Relaxed surfaces of Na4LiH5 (Immm)

Miller indices refer to the conventional cell with roughly a = 3.3 Å, b = 4.7 Å, c = 16.6 Å. A slab's termination, or an adsorbate's site, needn't be the most stable one. Unless it was free, the lattice is the bulk crystal's, which may come from another functional.

A (105) slab (25 H, 5 Li and 20 Na atoms), relaxed in r2SCAN:
50
Lattice="4.6867 0 0 -2.3434 11.643 0 0 0 24.3855" pbc="T T F"
Na 2.343 2.199 7.432
Na 0 4.646 7.427
H 2.343 4.654 7.42
H 0 7.053 7.422
H 0 2.121 7.507
Na 2.343 7.069 7.506
Na 0 9.402 7.573
H 0 11.612 7.583
H 2.343 9.473 7.774
Li 2.343 11.546 7.851
Na 0 2.339 9.821
H 0 4.702 9.805
Na 2.343 4.712 9.841
H 2.343 11.526 9.802
H 2.343 2.356 9.867
Na 0 7.058 9.883
H 2.343 7.128 9.947
H 0 9.325 9.885
Li 2.343 9.284 9.874
Na 0 11.612 9.872
H 2.343 9.191 12.096
H 2.343 0.024 12.215
H 0 2.363 12.17
Na 2.343 2.406 12.209
Na 0 4.752 12.218
H 0 7.015 12.193
Li 2.343 7.015 12.193
Na 0 9.278 12.168
Na 2.343 11.623 12.177
H 2.343 4.839 12.29
H 2.343 6.902 14.439
H 0 0.03 14.519
Na 0 2.418 14.514
H 0 4.705 14.501
Li 2.343 4.746 14.511
Na 0 6.972 14.503
Na 2.343 9.317 14.545
Na 2.343 0.048 14.564
H 2.343 2.504 14.584
H 0 9.328 14.581
Li 2.343 2.483 16.534
H 2.343 4.557 16.611
H 0 2.418 16.802
Na 0 4.627 16.813
H 2.343 0.266 16.878
Na 2.343 6.961 16.879
Na 0 0.188 16.954
H 0 6.977 16.964
Na 0 9.384 16.958
H 2.343 9.376 16.966

A (010) slab (25 H, 5 Li and 20 Na atoms), relaxed in r2SCAN:
50
Lattice="3.2828 0 0 0 16.5169 0 0 0 24.1935" pbc="T T F"
H 1.641 4.911 7.349
H 1.641 11.606 7.349
Na 0 3.204 7.373
Na 0 6.614 7.409
Na 0 9.903 7.409
Na 0 13.313 7.373
H 1.641 1.469 7.469
H 1.641 8.258 7.497
H 1.641 15.047 7.469
Li 0 0 7.665
H 0 0 9.744
Na 1.641 4.998 9.74
H 0 6.764 9.733
Li 1.641 8.258 9.688
H 0 9.753 9.733
Na 1.641 11.519 9.74
Na 1.641 1.617 9.78
H 0 3.314 9.759
H 0 13.203 9.759
Na 1.641 14.9 9.78
Li 0 0 12.097
H 1.641 1.47 12.097
Na 0 3.284 12.097
H 1.641 4.951 12.097
Na 0 6.685 12.097
H 1.641 8.258 12.097
Na 0 9.832 12.097
H 1.641 11.566 12.097
Na 0 13.233 12.097
H 1.641 15.047 12.097
H 0 0 14.449
Na 1.641 1.617 14.413
H 0 3.314 14.434
H 0 13.203 14.434
Na 1.641 14.9 14.413
Na 1.641 4.998 14.453
H 0 6.764 14.46
Li 1.641 8.258 14.505
H 0 9.753 14.46
Na 1.641 11.519 14.453
Li 0 0 16.528
H 1.641 1.469 16.725
H 1.641 8.258 16.696
H 1.641 15.047 16.725
Na 0 3.204 16.82
H 1.641 4.911 16.845
Na 0 6.614 16.785
Na 0 9.903 16.785
H 1.641 11.606 16.845
Na 0 13.313 16.82

A (103) slab (20 H, 4 Li and 16 Na atoms), relaxed in r2SCAN:
40
Lattice="4.6867 0 0 -2.3434 9.6151 0 0 0 25.5858" pbc="T T F"
H 2.343 2.496 7.226
Na 0 2.439 7.28
Na 2.343 0.301 7.949
H 0 0.224 8.07
H 0 7.877 8.673
Li 2.343 7.891 8.932
Na 0 5.783 9.177
H 2.343 5.901 9.347
H 0 3.456 9.423
Na 2.343 3.479 9.452
Na 0 1.117 10.222
H 2.343 1.183 10.234
H 2.343 8.367 10.827
Na 0 8.458 10.873
H 0 6.247 11.424
Li 2.343 6.184 11.411
Na 0 4.06 11.928
H 2.343 4.158 11.973
H 0 1.739 12.459
Na 2.343 1.805 12.481
Na 2.343 9.019 13.105
H 0 9.085 13.127
H 2.343 6.666 13.613
Na 0 6.764 13.658
H 0 4.577 14.162
Li 2.343 4.639 14.175
Na 0 2.366 14.713
H 2.343 2.457 14.759
H 0 0.026 15.352
Na 2.343 0.092 15.364
Na 2.343 7.345 16.133
H 2.343 4.923 16.239
H 0 7.367 16.163
Na 0 5.041 16.409
Li 2.343 2.933 16.654
H 0 2.947 16.913
H 2.343 0.985 17.515
Na 0 0.908 17.637
Na 0 8.385 18.306
H 2.343 8.328 18.36

A (011) slab (30 H, 6 Li and 24 Na atoms), relaxed in r2SCAN:
60
Lattice="6.5657 0 0 1.6414 8.5845 0 0 0 28.3462" pbc="T T F"
Li 1.642 7.865 7.661
H 3.115 6.826 7.799
H 6.735 6.828 7.793
Na 4.925 5.471 8.136
Na 1.639 5.162 8.243
H 3.293 3.697 8.699
H 6.548 3.712 8.725
H 6.563 0.509 9.053
Na 1.64 2.115 9.195
Na 4.92 2.164 9.157
H 3.287 0.699 9.889
Na 3.316 7.626 10.017
Na 6.534 7.637 10.01
H 4.922 6.01 10.525
H 1.642 6.008 10.552
Na 3.292 4.381 10.981
Na 6.554 4.392 10.986
H 1.605 2.667 11.498
H 4.95 2.665 11.501
Li 3.301 1.215 11.744
Li 6.569 1.339 12.153
H 3.255 8.436 12.295
H 6.587 8.439 12.294
Na 1.641 6.721 12.781
Na 4.923 6.725 12.784
H 3.286 5.092 13.259
H 6.562 5.096 13.269
Na 1.642 3.458 13.728
Na 4.924 3.458 13.733
H 6.566 1.876 14.027
H 3.283 1.962 14.319
Na 1.641 0.38 14.618
Na 4.924 0.38 14.613
H 1.638 7.331 15.087
H 4.928 7.327 15.077
Na 3.283 5.702 15.565
Na 6.567 5.697 15.562
H 1.67 3.987 16.051
H 4.903 3.984 16.052
Li 3.279 2.5 16.193
Li 6.548 2.623 16.602
H 1.678 1.171 16.848
H 4.898 1.173 16.845
Na 1.632 8.042 17.365
Na 4.936 8.031 17.36
H 3.282 6.415 17.794
H 6.568 6.412 17.822
Na 1.609 4.797 18.33
Na 4.956 4.785 18.336
H 6.562 3.139 18.458
Na 1.643 1.723 19.151
Na 4.928 1.675 19.189
H 3.285 3.33 19.293
H 3.301 0.126 19.621
H 6.556 0.141 19.647
Na 3.285 7.26 20.103
Na 6.565 6.952 20.21
H 1.81 5.596 20.548
H 4.755 5.595 20.553
Li 3.282 4.558 20.686
